Relaxed crystal structures

AlSeCl (Pmn21), relaxed in r2SCAN+rVV10:
{"group": "Pmn2_1", "cell": {"a": 3.794, "b": 7.516, "c": 5.427}, "sites": [["Al", "2a", 0, 0.1334, 0], ["Se", "2a", 0, 0.8553, 0.7763], ["Cl", "2a", 0, 0.3625, 0.7798]]}

AlSeCl7 (P3), relaxed in r2SCAN+rVV10:
{"group": "P3", "cell": {"a": 7.024, "c": 6.217}, "sites": [["Se", "1a", 0, 0, 0], ["Al", "1b", "1/3", "2/3", 0.5803], ["Cl", "1b", "1/3", "2/3", 0.239], ["Cl", "3d", 0.2979, 0.3597, 0.6914], ["Cl", "3d", 0.818, 0.693, 0.1661]]}

Al3SeS2Cl3 (Pmn21), relaxed in r2SCAN+rVV10:
{"group": "Pmn2_1", "cell": {"a": 11.083, "b": 7.445, "c": 5.291}, "sites": [["Al", "2a", 0, 0.1283, 0], ["Al", "4b", 0.3289, 0.1347, -0.0128], ["Se", "2a", 0, 0.8503, 0.7668], ["S", "4b", 0.3335, 0.8744, 0.7554], ["Cl", "2a", 0, 0.358, 0.7734], ["Cl", "4b", 0.3269, 0.3683, 0.7681]]}

Li2Al2SeS3 (Pc), relaxed in r2SCAN+rVV10:
{"group": "Pn", "cell": {"a": 6.304, "b": 6.52, "c": 7.942, "beta": 90.79}, "sites": [["Li", "2a", 0, 0.8164, 0.622], ["Li", "2a", 0.5029, 0.6584, 0.3869], ["Al", "2a", 0.9889, 0.8273, 0.1249], ["Al", "2a", 0.5018, 0.6729, 0.8681], ["Se", "2a", 0.3672, 0.8185, 0.1183], ["S", "2a", 0.8605, 0.6855, 0.8858], ["S", "2a", 0.385, 0.8407, 0.6362], ["S", "2a", 0.8863, 0.6552, 0.3574]]}

LiAlSeCl2 (Cc), relaxed in r2SCAN+rVV10:
{"group": "Cc", "cell": {"a": 11.774, "b": 6.578, "c": 7.358, "beta": 122.53}, "sites": [["Al", "4a", 0.125, 0.9185, 0.38], ["Li", "4a", 0.4698, 0.9344, 0.4093], ["Se", "4a", 0.9952, 0.9388, 1.002], ["Cl", "4a", 0.3236, 0.9312, 0.0172], ["Cl", "4a", 0.6676, 0.899, -0.0193]]}

Li2Al2SeSCl4 (P1), relaxed in r2SCAN+rVV10:
{"group": "P1", "cell": {"a": 6.68, "b": 6.682, "c": 7.206, "alpha": 117.69, "beta": 117.42, "gamma": 58.77}, "sites": [["Al", "1a", 0.2065, 0.0435, 0.38], ["Al", "1a", 0.0496, 0.2036, 0.8739], ["Li", "1a", 0.5565, 0.3877, 0.4079], ["Li", "1a", 0.4116, 0.5359, 0.9101], ["Se", "1a", 0.0555, 0.931, -0.0038], ["S", "1a", 0.9468, 0.073, 0.5106], ["Cl", "1a", 0.404, 0.2443, 0.0115], ["Cl", "1a", 0.2609, 0.3913, 0.5131], ["Cl", "1a", 0.7775, 0.5662, 0.9807], ["Cl", "1a", 0.5669, 0.7663, 0.4783]]}

Li2Al2SeSCl4 (C2), relaxed in r2SCAN+rVV10:
{"group": "C2", "cell": {"a": 15.041, "b": 5.555, "c": 5.459, "beta": 90.73}, "sites": [["Se", "2a", 0, 0.235, 0], ["S", "2b", 0, 0.7379, 0.5], ["Al", "4c", 0.0827, -0.0246, 0.7464], ["Li", "4c", 0.1068, 0.4917, 0.2653], ["Cl", "4c", 0.1717, 0.1995, 0.5357], ["Cl", "4c", 0.1703, 0.744, 0.9585]]}

Li2Al2SeSCl4 (P2), relaxed in r2SCAN+rVV10:
{"group": "P2", "cell": {"a": 8.426, "b": 5.53, "c": 5.363, "beta": 109.09}, "sites": [["Se", "1a", 0, 0.235, 0], ["S", "1b", 0, 0.7415, 0.5], ["Al", "2e", 0.1617, 0.9775, 0.8263], ["Li", "2e", 0.1949, 0.4923, 0.3621], ["Cl", "2e", 0.328, 0.2039, 0.6921], ["Cl", "2e", 0.3252, 0.7433, 0.1261]]}

Li2Al2SeSCl4 (P2/c), relaxed in r2SCAN+rVV10:
{"group": "P2/c", "cell": {"a": 5.47, "b": 5.539, "c": 15.121, "beta": 90.69}, "sites": [["Se", "2e", 0, 0.2621, 0.25], ["S", "2f", 0.5, 0.7711, 0.25], ["Al", "4g", 0.7461, 0.0058, 0.3335], ["Li", "4g", 0.2642, 0.5222, 0.3536], ["Cl", "4g", 0.538, 0.2384, 0.4203], ["Cl", "4g", 0.9554, 0.7664, 0.4188]]}

Li2Al2SeSCl4 (P-1), relaxed in r2SCAN+rVV10:
{"group": "P-1", "cell": {"a": 8.512, "b": 8.18, "c": 6.43, "alpha": 98.96, "beta": 101.21, "gamma": 86.53}, "sites": [["Li", "2i", 0.1238, 0.8938, 0.2398], ["Li", "2i", 0.6899, 0.278, 0.2633], ["Al", "2i", 0.2289, 0.3831, 0.2046], ["Al", "2i", 0.3863, 0.222, 0.6989], ["Cl", "2i", 0.0351, 0.1992, 0.1415], ["Cl", "2i", 0.2128, 0.017, 0.6312], ["Cl", "2i", 0.14, 0.615, 0.3744], ["Cl", "2i", 0.6117, 0.1298, 0.8824], ["Se", "2i", 0.2698, 0.4493, 0.8812], ["S", "2i", 0.441, 0.2757, 0.3962]]}

Li2Al2SeSCl4 (Cc), relaxed in r2SCAN+rVV10:
{"group": "Cc", "cell": {"a": 7.783, "b": 7.783, "c": 15.507, "beta": 104.01}, "sites": [["Al", "4a", 0.043, 0.1298, 0.0827], ["Al", "4a", 0.7071, 0.8727, 0.9182], ["Li", "4a", 0.538, 0.1288, 0.1077], ["Li", "4a", 0.6955, 0.3897, 0.8933], ["Se", "4a", 0.7444, 0.1316, 0.0005], ["S", "4a", 0.2448, 0.1313, 0.0005], ["Cl", "4a", 0.5821, 0.8487, 0.1716], ["Cl", "4a", 0.5952, 0.4096, 0.1709], ["Cl", "4a", 0.445, 0.8765, 0.8291], ["Cl", "4a", 0.3846, 0.363, 0.8302]]}
